Relaxed structures: I-42d SiO2(001) on P-421m BaS3(001)

2 cells of SiO2(001) on 1 of BaS3(001), with [110] along [100]; the film is strained by −0.6% and −0.6% in the plane and +0.4% along its normal. The learned potential PET-MAD placed the film on the substrate, for up to three pairs of terminations. DFT then relaxed up to 6 Å on each side of the interface, with the rest of the substrate held and the rest of the film rigid, and the same atoms of each slab alone.

The interface (10 Ba, 40 O, 30 S and 20 Si atoms), relaxed in r2SCAN+rVV10:
100
Lattice="6.8689 0 0 0 6.8689 0 0 0 53.76" pbc="T T F"
S 5.651 2.229 7.429
S 1.2 4.654 7.442
S 6.857 3.437 8.606
Ba 6.864 0.014 9.296
Ba 3.431 3.442 9.294
S 3.437 0.001 10.165
S 2.197 1.24 11.268
S 4.675 5.627 11.264
S 5.623 2.189 11.53
S 1.236 4.675 11.527
S 6.867 3.432 12.645
Ba 0 0 13.505
Ba 3.434 3.434 13.505
S 3.434 0 14.369
S 2.204 1.231 15.492
S 4.665 5.638 15.492
S 5.638 2.204 15.683
S 1.231 4.665 15.683
S 0 3.434 16.805
Ba 0 0 17.669
Ba 3.434 3.434 17.669
S 3.434 0 18.533
S 2.204 1.231 19.656
S 4.665 5.638 19.656
S 5.638 2.204 19.846
S 1.231 4.665 19.846
S 0 3.434 20.969
Ba 0 0 21.833
Ba 3.434 3.434 21.833
S 3.424 0.003 22.685
S 2.149 1.231 23.767
S 5.683 2.209 23.948
S 4.636 5.663 23.87
S 1.199 4.753 24.06
S 6.82 3.522 25.128
Ba 3.462 3.208 25.847
Ba 6.371 0.251 26.305
S 2.554 6.785 26.895
O 5.233 2.243 27.566
S 1.862 1.532 27.906
S 3.017 5.183 28.206
Si 5.672 2.621 29.041
O 0.064 3.714 28.967
Si 1.275 4.669 29.426
O 0.759 6.174 29.663
O 5.989 1.272 29.92
O 4.539 3.374 29.951
O 2.025 3.971 30.66
Si 0.073 0.291 30.761
Si 3.528 3.618 31.17
O 1.033 1.245 31.627
O 6.289 6.07 31.754
O 3.991 4.883 32.049
O 3.363 2.322 32.122
Si 1.985 1.797 32.8
Si 5.303 5.398 32.823
O 5.911 4.148 33.647
O 1.344 2.986 33.691
O 2.347 0.549 33.751
O 4.903 6.581 33.827
Si 3.606 0.138 34.656
Si 0.171 3.572 34.656
O 4.084 1.377 35.571
O 6.558 2.334 35.571
O 0.65 4.811 35.571
O 3.123 5.769 35.571
Si 5.322 1.855 36.488
Si 1.888 5.289 36.488
O 5.803 0.617 37.402
O 4.845 3.09 37.407
O 2.369 4.051 37.402
O 1.411 6.525 37.407
Si 0.171 0.138 38.319
Si 3.606 3.572 38.319
O 0.65 1.377 39.234
O 3.123 2.334 39.233
O 4.084 4.811 39.234
O 6.558 5.769 39.233
Si 1.888 1.855 40.151
Si 5.322 5.289 40.151
O 2.397 0.619 41.056
O 1.411 3.052 41.111
O 5.832 4.054 41.056
O 4.846 6.486 41.111
Si 3.667 0.272 41.987
Si 0.233 3.706 41.987
O 4.254 1.607 42.665
O 0.82 5.041 42.665
O 6.608 2.699 43.149
O 3.174 6.133 43.149
Si 5.235 2.186 43.81
Si 1.801 5.62 43.81
O 4.417 3.384 44.529
O 0.982 6.818 44.529
O 5.559 1.058 44.914
O 2.125 4.492 44.914
Si 3.053 3.286 45.389
Si 6.488 6.72 45.389
O 2.642 2.165 46.314
O 6.076 5.599 46.314

The strained slab of I-42d SiO2(001) alone (40 O and 20 Si atoms), relaxed in r2SCAN+rVV10:
60
Lattice="6.8689 0 0 0 6.8689 0 0 0 32" pbc="T T F"
O 5.748 2.249 6.882
Si 5.313 2.661 8.269
O 3.825 3.293 8.665
O 0.548 6.43 8.689
O 6.241 3.873 9.033
O 5.456 1.399 9.449
Si 0.39 4.98 9.407
Si 6.727 0.547 9.791
O 1.757 4.386 9.945
Si 3.24 3.749 10.059
O 0.848 1.372 10.734
O 4.058 4.91 10.85
O 6.451 5.921 10.753
O 3.204 2.473 11.069
Si 1.928 1.865 11.811
Si 5.257 5.344 11.784
O 5.844 4.122 12.647
O 2.337 0.596 12.72
O 1.356 3.048 12.748
O 4.849 6.571 12.738
Si 3.578 0.158 13.637
Si 0.144 3.593 13.637
O 4.057 1.397 14.553
O 6.53 2.355 14.552
O 0.622 4.832 14.553
O 3.096 5.79 14.552
Si 5.295 1.876 15.469
Si 1.86 5.31 15.469
O 5.776 0.637 16.383
O 4.818 3.111 16.389
O 2.341 4.072 16.383
O 1.383 6.545 16.389
Si 0.144 0.158 17.3
Si 3.578 3.593 17.3
O 0.622 1.397 18.215
O 3.096 2.355 18.215
O 4.057 4.832 18.215
O 6.53 5.79 18.215
Si 1.86 1.876 19.132
Si 5.295 5.31 19.132
O 2.37 0.64 20.037
O 5.804 4.074 20.037
O 1.384 3.073 20.093
O 4.818 6.507 20.093
Si 3.64 0.293 20.968
Si 0.205 3.727 20.968
O 4.227 1.627 21.646
O 0.793 5.062 21.646
O 6.581 2.72 22.13
O 3.147 6.154 22.13
Si 5.208 2.207 22.791
Si 1.773 5.641 22.791
O 4.389 3.405 23.51
O 0.955 6.839 23.51
O 5.532 1.079 23.895
O 2.098 4.513 23.895
Si 3.026 3.307 24.37
Si 6.46 6.741 24.37
O 2.614 2.186 25.295
O 6.049 5.62 25.295
